Relaxed surfaces of TiCoSb (F-43m)

Miller indices refer to the conventional cell with roughly a = 5.9 Å. A slab's termination, or an adsorbate's site, needn't be the most stable one. Unless it was free, the lattice is the bulk crystal's, which may come from another functional.

A (110) slab with N added as an adsorbate (10 Co, 1 N, 10 Sb and 10 Ti atoms, net moment 1 μB), relaxed in r2SCAN with the first 18 atoms held:
31
Lattice="4.1386 5.8529 0 -4.1386 5.8529 0 0 0 22.9772" pbc="T T F"
Sb 0 3.041 5.898
Sb 0 8.894 5.898
Ti 0 0.076 6.268
Ti 0 5.929 6.268
Co -2.069 7.339 6.294
Co 2.069 7.339 6.294
Co 0 4.397 8.148
Ti -2.069 8.687 8.102
Ti 2.069 8.687 8.102
Co 0 10.25 8.148
Sb -2.069 5.773 8.218
Sb 2.069 5.773 8.218
Sb 0 2.902 10.239
Ti 0 5.833 10.239
Co -2.069 7.263 10.239
Co 2.069 7.263 10.239
Sb 0 8.754 10.239
Ti 0 11.686 10.239
Sb -2.07 5.793 12.182
Co -0.034 4.375 12.336
Ti -2.07 8.756 12.313
Co 0.033 10.225 12.335
Sb 2.071 5.786 12.374
Ti 2.068 8.691 12.418
Co -2.072 7.285 14.222
Co 2.073 7.372 14.328
Ti -0.256 5.65 14.41
Ti -3.885 5.652 14.409
Sb 0.055 2.855 14.481
Sb -0.054 8.708 14.489
N -2.068 5.625 15.014

A (110) slab with N added as an adsorbate (10 Co, 1 N, 10 Sb and 10 Ti atoms, net moment 1 μB), relaxed in r2SCAN with the first 18 atoms held:
31
Lattice="4.1386 5.8529 0 -4.1386 5.8529 0 0 0 22.9772" pbc="T T F"
Sb 0 3.041 5.898
Sb 0 8.894 5.898
Ti 0 0.076 6.268
Ti 0 5.929 6.268
Co -2.069 7.339 6.294
Co 2.069 7.339 6.294
Co 0 4.397 8.148
Ti -2.069 8.687 8.102
Ti 2.069 8.687 8.102
Co 0 10.25 8.148
Sb -2.069 5.773 8.218
Sb 2.069 5.773 8.218
Sb 0 2.902 10.239
Ti 0 5.833 10.239
Co -2.069 7.263 10.239
Co 2.069 7.263 10.239
Sb 0 8.754 10.239
Ti 0 11.686 10.239
Sb -2.069 5.797 12.197
Co -0.035 4.363 12.335
Ti -2.069 8.774 12.315
Co 0.035 10.215 12.335
Sb 2.069 5.79 12.363
Ti 2.07 8.701 12.392
Co -2.069 7.295 14.27
Ti -3.893 5.619 14.447
Ti -0.245 5.619 14.448
Co 2.069 7.242 14.368
Sb 0.002 2.805 14.455
Sb -0.002 8.658 14.455
N -2.069 5.627 15.055

A (100) slab with N added as an adsorbate (12 Co, 1 N, 12 Sb and 12 Ti atoms), relaxed in r2SCAN with the first 22 atoms held:
37
Lattice="5.8529 5.8529 0 -5.8529 5.8529 0 0 0 23.4793" pbc="T T F"
Co -4.39 4.39 6.431
Co 1.463 4.39 6.431
Sb -0.133 2.796 7.453
Sb -2.793 5.983 7.453
Sb 3.06 5.983 7.453
Sb -0.133 8.649 7.453
Ti 2.807 3.044 7.652
Ti -5.733 5.736 7.652
Ti 0.12 5.736 7.652
Ti 2.807 8.897 7.652
Co 1.463 1.463 9.045
Co -1.463 4.39 9.049
Co 4.39 4.39 9.049
Co 1.463 7.316 9.045
Sb -2.918 2.926 10.49
Ti 0.011 2.926 10.49
Ti -2.937 5.853 10.49
Sb -0.008 5.853 10.49
Ti 2.915 5.853 10.49
Sb 5.844 5.853 10.49
Sb -2.918 8.779 10.49
Ti 0.011 8.779 10.49
Co 1.458 4.393 11.91
Co -1.46 7.311 11.908
Co 4.343 7.337 11.946
Co 1.486 10.195 11.949
Ti 2.895 2.898 13.341
Ti 0.073 5.923 13.357
Ti 2.83 8.685 13.36
Sb -0.037 3.001 13.457
Sb -2.849 5.818 13.457
Sb 2.98 5.751 13.497
Sb -0.104 8.83 13.497
Ti -0.09 11.613 13.517
Co 1.427 7.28 14.602
Co 1.438 1.438 14.654
N -5.554 6.147 15.228

A (100) slab with N added as an adsorbate (12 Co, 1 N, 12 Sb and 12 Ti atoms), relaxed in r2SCAN with the first 22 atoms held:
37
Lattice="5.8529 5.8529 0 -5.8529 5.8529 0 0 0 23.4793" pbc="T T F"
Co -4.39 4.39 6.431
Co 1.463 4.39 6.431
Sb -0.133 2.796 7.453
Sb -2.793 5.983 7.453
Sb 3.06 5.983 7.453
Sb -0.133 8.649 7.453
Ti 2.807 3.044 7.652
Ti -5.733 5.736 7.652
Ti 0.12 5.736 7.652
Ti 2.807 8.897 7.652
Co 1.463 1.463 9.045
Co -1.463 4.39 9.049
Co 4.39 4.39 9.049
Co 1.463 7.316 9.045
Sb -2.918 2.926 10.49
Ti 0.011 2.926 10.49
Ti -2.937 5.853 10.49
Sb -0.008 5.853 10.49
Ti 2.915 5.853 10.49
Sb 5.844 5.853 10.49
Sb -2.918 8.779 10.49
Ti 0.011 8.779 10.49
Co 4.372 7.331 11.945
Co 1.479 10.224 11.95
Co 1.486 4.387 11.955
Co -1.466 7.339 11.95
Ti -2.916 2.939 13.374
Ti 3.004 3.006 13.372
Ti 0.005 5.854 13.403
Sb 2.898 5.896 13.38
Sb 0.041 8.748 13.381
Ti -0.026 11.675 13.427
Sb -0.047 2.982 13.522
Sb -2.867 5.808 13.522
N 4.329 4.328 14.052
Co 1.228 1.227 14.632
Co 1.4 7.251 14.629

A (100) slab (12 Co, 12 Sb and 12 Ti atoms), relaxed in r2SCAN with the first 22 atoms held:
36
Lattice="5.8529 5.8529 0 -5.8529 5.8529 0 0 0 23.4793" pbc="T T F"
Co -4.39 4.39 6.431
Co 1.463 4.39 6.431
Sb -0.133 2.796 7.453
Sb -2.793 5.983 7.453
Sb 3.06 5.983 7.453
Sb -0.133 8.649 7.453
Ti 2.807 3.044 7.652
Ti -5.733 5.736 7.652
Ti 0.12 5.736 7.652
Ti 2.807 8.897 7.652
Co 1.463 1.463 9.045
Co -1.463 4.39 9.049
Co 4.39 4.39 9.049
Co 1.463 7.316 9.045
Sb -2.918 2.926 10.49
Ti 0.011 2.926 10.49
Ti -2.937 5.853 10.49
Sb -0.008 5.853 10.49
Ti 2.915 5.853 10.49
Sb 5.844 5.853 10.49
Sb -2.918 8.779 10.49
Ti 0.011 8.779 10.49
Co 1.465 4.385 11.936
Co -1.468 7.318 11.932
Co 4.385 7.318 11.928
Co 1.466 10.238 11.932
Ti 2.803 2.805 13.325
Ti -5.735 5.968 13.325
Ti 0.123 5.972 13.326
Ti 2.806 8.661 13.326
Sb -0.136 3.056 13.524
Sb -2.793 5.719 13.525
Sb 3.06 5.722 13.527
Sb -0.133 8.91 13.527
Co 1.448 1.448 14.544
Co 1.457 7.31 14.55
